NaCu2VTe4 (P-42m)

NaCu2VTe4 was built from NaCu2VSe4 (P-42m; itself a constructed crystal) by replacing Se by Te.

We optimised the atoms and lattice with plane-wave HSE06 in VASP, keeping the symmetry. For comparison we relaxed it with r2SCAN (VASP) and the machine-learned potential MACE-MPA-0.

Computing times, on virtual CPUs of a shared Intel Xeon server
Method | k-points | One run
HSE06 (VASP) | 3×3×3 | 6.5 min on 8 CPUs
r2SCAN (VASP) | 4×4×3 | 4.9 min on 2 CPUs
SCAN (VASP) | 4×4×3 | 4.8 min on 4 CPUs
PBE0 (VASP) | 3×3×2 | 5.2 min on 4 CPUs
MACE-MPA-0 | n/a | under 1 s on 1 CPU
One run is the wall time to compute the 8-atom cell from scratch, at fixed geometry with those k-points, plus any analysis of its bands, orbitals and charges, which differs between methods. Semilocal runs correct the energies, forces and stresses of HSE06 (VASP) for a coarse k-mesh, and a single run's time leaves them out.

A machine-learned potential finds that this structure, once disturbed, distorts and gains at least 12 meV per atom. Spin-orbit coupling is left out of the properties listed below, though the crystal holds Te. The HSE06 k-mesh is coarse, which can put its gap about 0.05 eV off.

Property | Method and value
Band gap (eV) | HSE06 gives 1.23, r2SCAN gives 0.59
Formation energy (eV/atom) | HSE06 gives −0.459, r2SCAN gives −0.433, MACE-MPA-0 gives −0.379
Volume per atom (Å³) | HSE06 gives 33.65, r2SCAN gives 32.66, MACE-MPA-0 gives 34.27
Harmonic-mean electron mass (m_e) | HSE06 gives 1.331, r2SCAN gives 2.010

In HSE06 the gap is indirect. PBE0 typically makes a semiconductor's gap 0.5 eV too wide. The hybrid PBE0 in the program VASP disagrees on the band gap, giving 1.86 eV. Local-orbital PBEsol in the program SIESTA disagrees on the formation energy, giving −0.169 eV/atom.

At 0 K, MACE-MPA-0 finds almost no stiffness against one strain.

data_NaCu2VTe4
_symmetry_space_group_name_H-M 'P-42m'
_symmetry_Int_Tables_number 111
_cell_length_a 5.941
_cell_length_b 5.941
_cell_length_c 7.627
_cell_angle_alpha 90
_cell_angle_beta 90
_cell_angle_gamma 90
loop_
_atom_site_label
_atom_site_fract_x
_atom_site_fract_y
_atom_site_fract_z
Na1 0 0 0
V1 0 0 0.5
Cu1 0 0.5 0.5
Te1 0.2433 0.2433 0.3061